Relaxed structures from a DFT study of TiN (Fm-3m)

They can include metastable forms and reference structures, such as a clean host or a free molecule. Learned potentials proposed many of the starting structures, and made any amorphous part.

A crystal (1 N and 1 Ti atoms), relaxed in rev-vdW-DF2:
2
Lattice="0 2.1151 2.1151 2.1151 0 2.1151 2.1151 2.1151 0" pbc="T T T"
Ti 0 0 0
N 2.115 2.115 2.115
